Relaxed surfaces of MgLi2Nb4O8 (P2/m)

Miller indices refer to the conventional cell with roughly a = 5.0 Å, b = 2.9 Å, c = 10.4 Å, beta = 90.3°. A slab's termination, or an adsorbate's site, needn't be the most stable one. Unless it was free, the lattice is the bulk crystal's, which may come from another functional.

A (001) slab (4 Li, 2 Mg, 8 Nb and 16 O atoms), relaxed in r2SCAN:
30
Lattice="5.0188 0 0 0 5.8348 0 0 0 25.3008" pbc="T T F"
Li 2.557 1.368 7.768
Li 0.096 3.009 7.78
O 3.419 2.873 8.623
O 3.376 0.019 8.697
O 0.93 1.506 8.662
O 0.913 4.355 8.733
Nb 4.228 4.387 9.949
Nb 4.247 1.448 9.97
Nb 1.757 2.927 10.045
Nb 1.738 5.825 10.025
O 3.482 2.92 11.262
O 3.466 5.831 11.266
O 0.829 1.455 11.37
O 0.81 4.379 11.365
Mg 5.017 2.917 12.648
Mg 0.001 -0.001 12.653
O 4.208 1.461 13.936
O 4.19 4.373 13.931
O 1.536 0.003 14.039
O 1.553 2.914 14.034
Nb 3.262 0.01 15.256
Nb 3.281 2.908 15.276
Nb 0.771 4.365 15.331
Nb 0.79 1.469 15.352
O 4.106 1.438 16.568
O 1.643 2.936 16.604
O 4.089 4.423 16.639
O 1.6 5.79 16.678
Li 4.922 0.091 17.521
Li 2.462 4.285 17.533

A (001) slab (2 Li, 1 Mg, 4 Nb and 8 O atoms), relaxed in r2SCAN with the first 8 atoms held:
15
Lattice="2.9174 0 0 0 5.0188 0 0 0 24.0177" pbc="T T F"
Nb 0 3.273 10.006
Nb 1.459 0.782 10.077
O 1.459 4.103 11.349
O 0 1.625 11.379
Li 1.459 2.451 12.65
Li 0 4.961 12.65
O 0 3.278 13.922
O 1.459 0.8 13.952
Mg 0 0.034 7.388
O 1.459 4.191 8.663
O 0 1.559 8.757
Nb 0 1.62 15.282
Nb 1.459 4.128 15.267
O 1.459 0.786 16.43
O 0 3.301 16.423
